Relaxed surfaces of GaAs (F-43m)

Miller indices refer to the conventional cell with roughly a = 5.7 Å. A slab's termination, or an adsorbate's site, needn't be the most stable one. Unless it was free, the lattice is the bulk crystal's, which may come from another functional.

A (100) slab (10 As and 10 Ga atoms), relaxed in r2SCAN:
20
Lattice="5.6698 0 0 0 5.6698 0 0 0 28.1145" pbc="T T F"
Ga 0 0 8.118
As 1.614 1.613 8.269
As 4.056 4.056 8.269
Ga 2.835 0 9.788
Ga 0 2.835 9.787
As 4.253 1.417 11.226
As 1.417 4.253 11.226
Ga 0 0 12.641
Ga 2.835 2.835 12.64
As 1.418 1.417 14.057
As 4.252 4.252 14.057
Ga 2.835 0 15.475
Ga 0 2.835 15.474
As 4.253 1.418 16.888
As 1.417 4.252 16.888
Ga 0 0 18.328
Ga 2.835 2.835 18.327
As 1.614 1.222 19.846
As 4.056 4.448 19.846
Ga 0 2.835 19.996

A (110) slab (11 As and 11 Ga atoms), relaxed in r2SCAN with the first 6 atoms held:
22
Lattice="4.0092 0 0 0 5.6698 0 0 0 33.9858" pbc="T T F"
Ga 0 0 14.988
As 2.005 1.417 14.988
Ga 2.005 2.835 16.993
As 0 4.252 16.993
Ga 0 0 18.997
As 2.005 1.417 18.997
As 2.005 1.576 6.748
Ga 0 0.392 7.42
Ga 2.005 2.806 8.894
As 0 4.228 8.997
As 2.005 1.425 10.959
Ga 0 5.669 11.006
Ga 2.005 2.827 12.975
As 0 4.244 12.995
Ga 2.005 2.827 21.011
As 0 4.244 20.991
As 2.005 1.425 23.027
Ga 0 5.669 22.98
As 0 4.228 24.989
Ga 2.005 2.806 25.091
Ga 0 0.392 26.566
As 2.005 1.576 27.238
